Relaxed structures: Fm-3m PtIn2(111) on R32 Ni3S2(10-11)

7 cells of PtIn2(111) on 8 of Ni3S2(10-11), with [1-21] along [1-10-1]; the film is strained by +3.0% and +1.6% in the plane and −2.4% along its normal. The learned potential PET-MAD placed the film on the substrate, for up to three pairs of terminations. DFT then relaxed up to 6 Å on each side of the interface, with the rest of the substrate held and the rest of the film rigid, and the same atoms of each slab alone.

The interface (56 In, 72 Ni, 28 Pt and 48 S atoms), relaxed in r2SCAN+rVV10:
204
Lattice="-8.0427 0 0 3.8654 -16.0847 0 0 0 38.4" pbc="T T F"
S -3.162 -15.034 7.054
S 0.859 -15.034 7.054
S -3.123 -11.013 7.054
S 0.898 -11.013 7.054
S -3.084 -6.992 7.054
S 0.937 -6.992 7.054
S -7.066 -2.97 7.054
S -3.045 -2.97 7.054
Ni -1.161 -15.865 7.188
Ni 2.86 -15.865 7.188
Ni -5.144 -11.844 7.188
Ni -1.122 -11.844 7.188
Ni -5.105 -7.823 7.188
Ni -1.083 -7.823 7.188
Ni -5.066 -3.802 7.188
Ni -1.044 -3.802 7.188
Ni -3.08 -13.013 8.047
Ni 0.942 -13.013 8.047
Ni -3.041 -8.991 8.047
Ni 0.981 -8.991 8.047
Ni -3.001 -4.97 8.047
Ni 1.02 -4.97 8.047
Ni -6.984 -0.949 8.047
Ni -2.962 -0.949 8.047
Ni -4.056 -14.976 9.145
Ni -0.035 -14.976 9.145
S -1.056 -12.987 9.078
S 2.966 -12.987 9.078
Ni -4.017 -10.954 9.145
Ni 0.004 -10.954 9.145
S -5.038 -8.966 9.078
S -1.016 -8.966 9.078
Ni -3.978 -6.933 9.145
Ni 0.043 -6.933 9.145
S -4.999 -4.945 9.078
S -0.977 -4.945 9.078
Ni -3.939 -2.912 9.145
Ni 0.082 -2.912 9.145
S -4.96 -0.923 9.078
S -0.938 -0.923 9.078
Ni -1.123 -16.041 11.077
Ni 2.899 -16.041 11.077
S -3.111 -15.043 11.122
S 0.911 -15.043 11.122
Ni -5.105 -12.02 11.077
Ni -1.084 -12.02 11.077
S -3.072 -11.022 11.122
S 0.95 -11.022 11.122
Ni -5.066 -7.998 11.077
Ni -1.045 -7.998 11.077
S -3.033 -7.001 11.122
S 0.989 -7.001 11.122
Ni -5.027 -3.977 11.077
Ni -1.006 -3.977 11.077
S -7.015 -2.979 11.122
S -2.994 -2.979 11.122
Ni -3.083 -13.051 12.101
Ni 0.938 -13.051 12.101
Ni -3.044 -9.03 12.101
Ni 0.977 -9.03 12.101
Ni -3.005 -5.009 12.101
Ni 1.016 -5.009 12.101
Ni -6.988 -0.988 12.101
Ni -2.966 -0.988 12.101
Ni -4.136 -15.034 13.118
Ni -0.107 -15.036 13.141
S -1.075 -13.036 13.083
S 2.926 -13.042 13.076
Ni -4.101 -11.013 13.107
Ni -0.068 -11.008 13.139
S -5.077 -9.015 13.084
S -1.037 -9.006 13.087
Ni -4.06 -6.992 13.12
Ni -0.028 -6.982 13.141
S -5.031 -4.992 13.089
S -1.004 -4.984 13.09
Ni -4.015 -2.974 13.137
Ni 0.008 -2.964 13.137
S -4.985 -0.974 13.088
S -0.973 -0.971 13.085
Ni 2.829 -12.051 15.039
Ni 2.816 -16.055 15.069
S -3.169 -15.079 15.105
Ni -1.12 -12.06 15.081
S -3.12 -11.073 15.066
Ni -5.165 -8.037 15.067
Ni -1.086 -8.019 15.089
S -3.103 -7.057 15.106
Ni -5.096 -4.025 15.091
Ni -1.064 -3.989 15.093
Ni -5.034 -0.004 15.091
S 0.811 -15.076 15.188
S 0.845 -11.033 15.193
S 0.892 -7.003 15.194
S -7.094 -2.992 15.164
S -3.082 -3.033 15.16
Ni -3.084 -9.089 16.049
Ni -3.131 -13.073 16.058
Ni -3.037 -5.091 16.134
Ni 0.96 -4.992 16.236
Ni -3.008 -1.055 16.208
Ni -7.037 -0.974 16.156
Ni 0.874 -13.087 16.252
Ni 0.908 -9.036 16.264
S 2.933 -12.996 17.047
Ni -4.237 -14.977 17.14
S -1.172 -13.058 17.055
Ni -4.192 -11.04 17.058
S -5.064 -9.063 17.05
S -1.138 -8.986 17.064
Ni -4.154 -7.102 17.142
S -5.033 -5.078 17.06
S -1.06 -4.918 17.082
S -5.032 -1.04 17.059
S -0.988 -0.88 17.074
Ni -4.131 -3.083 17.225
Ni -0.122 -2.906 17.232
Ni -0.269 -15.103 17.258
Ni -0.268 -11.038 17.256
Ni -0.201 -6.972 17.264
In -2.725 -15.736 19.076
In 1.122 -13.406 19.093
In -2.634 -11.114 19.062
In 1.148 -8.805 19.086
In -2.619 -6.482 19.087
In -6.749 -4.226 19.084
In -2.678 -1.902 19.1
Pt -4.114 -8.758 19.729
Pt -4.149 -13.442 19.763
Pt -4.047 -4.159 19.837
Pt -0.109 -15.673 19.915
Pt -0.059 -11.096 19.93
Pt -0.018 -6.524 19.928
Pt 0.008 -1.961 19.872
In 2.556 -15.717 20.695
In 2.612 -11.093 20.657
In -5.402 -6.474 20.691
In -1.392 -4.223 20.74
In -5.384 -1.882 20.735
In -1.508 -13.385 20.752
In -1.474 -8.806 20.753
In -4.167 -13.396 22.523
In -4.127 -8.813 22.502
In -0.16 -15.707 22.628
In -0.116 -11.105 22.64
In -0.071 -6.508 22.638
In -4.074 -4.223 22.572
In -0.026 -1.907 22.597
Pt 2.51 -15.678 23.425
Pt 2.559 -11.098 23.407
Pt -5.442 -6.521 23.422
Pt -1.415 -4.191 23.447
Pt -5.409 -1.927 23.444
Pt -1.512 -13.407 23.452
Pt -1.472 -8.799 23.453
In -2.869 -15.693 24.276
In 1.174 -13.395 24.276
In -2.825 -11.097 24.276
In 1.219 -8.799 24.276
In -2.78 -6.502 24.276
In -6.779 -4.204 24.276
In -2.736 -1.906 24.276
In 2.502 -15.703 26.167
In -1.497 -13.406 26.167
In 2.546 -11.108 26.167
In -1.453 -8.81 26.167
In -5.452 -6.512 26.167
In -1.408 -4.215 26.167
In -5.407 -1.917 26.167
Pt -2.866 -15.699 27.02
Pt 1.178 -13.401 27.02
Pt -2.821 -11.103 27.02
Pt 1.222 -8.805 27.02
Pt -2.777 -6.508 27.02
Pt -6.776 -4.21 27.02
Pt -2.732 -1.912 27.02
In -0.191 -15.695 27.858
In -4.191 -13.397 27.858
In -0.147 -11.099 27.858
In -4.146 -8.801 27.858
In -0.102 -6.504 27.858
In -4.101 -4.206 27.858
In -0.058 -1.908 27.858
In -2.864 -15.702 29.763
In 1.179 -13.405 29.763
In -2.82 -11.107 29.763
In 1.224 -8.809 29.763
In -2.775 -6.511 29.763
In -6.774 -4.213 29.763
In -2.73 -1.915 29.763
Pt -0.188 -15.698 30.588
Pt -4.187 -13.4 30.588
Pt -0.143 -11.102 30.588
Pt -4.142 -8.804 30.588
Pt -0.099 -6.506 30.588
Pt -4.098 -4.209 30.588
Pt -0.054 -1.911 30.588
In 2.49 -15.696 31.343
In -1.509 -13.398 31.343
In 2.535 -11.1 31.343
In -1.464 -8.803 31.343
In -5.463 -6.505 31.343
In -1.42 -4.207 31.343
In -5.419 -1.909 31.343

The strained slab of Fm-3m PtIn2(111) alone (56 In and 28 Pt atoms), relaxed in r2SCAN+rVV10:
84
Lattice="-8.0427 0 0 3.8654 -16.0847 0 0 0 25.6" pbc="T T F"
In -2.854 -15.709 6.691
In 1.189 -13.412 6.69
In -2.81 -11.114 6.691
In 1.233 -8.815 6.691
In -2.765 -6.518 6.691
In -6.765 -4.22 6.69
In -2.721 -1.922 6.69
Pt -0.169 -15.705 7.448
Pt -4.168 -13.407 7.447
Pt -0.124 -11.109 7.447
Pt -4.124 -8.811 7.447
Pt -0.08 -6.513 7.448
Pt -4.079 -4.215 7.447
Pt -0.035 -1.918 7.447
In 2.502 -15.698 8.254
In -1.497 -13.401 8.254
In 2.547 -11.103 8.254
In -1.453 -8.805 8.254
In -5.452 -6.507 8.254
In -1.408 -4.209 8.254
In -5.407 -1.911 8.254
In -0.172 -15.707 10.176
In -4.171 -13.409 10.176
In -0.128 -11.111 10.176
In -4.127 -8.813 10.176
In -0.083 -6.516 10.176
In -4.082 -4.218 10.176
In -0.039 -1.92 10.176
Pt 2.494 -15.7 10.986
Pt -1.505 -13.403 10.986
Pt 2.539 -11.105 10.986
Pt -1.46 -8.807 10.986
Pt -5.459 -6.509 10.986
Pt -1.415 -4.211 10.986
Pt -5.415 -1.914 10.986
In -2.873 -15.699 11.846
In 1.17 -13.401 11.846
In -2.829 -11.103 11.846
In 1.215 -8.805 11.846
In -2.784 -6.508 11.846
In -6.783 -4.21 11.846
In -2.74 -1.912 11.846
In 2.498 -15.71 13.737
In -1.502 -13.412 13.737
In 2.542 -11.114 13.737
In -1.457 -8.816 13.737
In -5.456 -6.518 13.737
In -1.412 -4.221 13.737
In -5.411 -1.923 13.737
Pt -2.87 -15.705 14.589
Pt 1.174 -13.407 14.589
Pt -2.825 -11.109 14.589
Pt 1.218 -8.811 14.589
Pt -2.781 -6.514 14.589
Pt -6.78 -4.216 14.589
Pt -2.736 -1.918 14.589
In -0.196 -15.701 15.427
In -4.195 -13.403 15.427
In -0.151 -11.105 15.427
In -4.15 -8.807 15.427
In -0.106 -6.51 15.427
In -4.106 -4.212 15.427
In -0.062 -1.914 15.427
In -2.868 -15.708 17.333
In 1.175 -13.411 17.333
In -2.824 -11.113 17.333
In 1.22 -8.815 17.333
In -2.779 -6.517 17.333
In -6.778 -4.219 17.333
In -2.735 -1.921 17.333
Pt -0.192 -15.704 18.158
Pt -4.191 -13.406 18.158
Pt -0.147 -11.108 18.158
Pt -4.147 -8.81 18.158
Pt -0.103 -6.512 18.158
Pt -4.102 -4.215 18.158
Pt -0.058 -1.917 18.158
In 2.486 -15.702 18.913
In -1.513 -13.404 18.913
In 2.531 -11.107 18.913
In -1.469 -8.809 18.913
In -5.468 -6.511 18.913
In -1.424 -4.213 18.913
In -5.423 -1.915 18.913
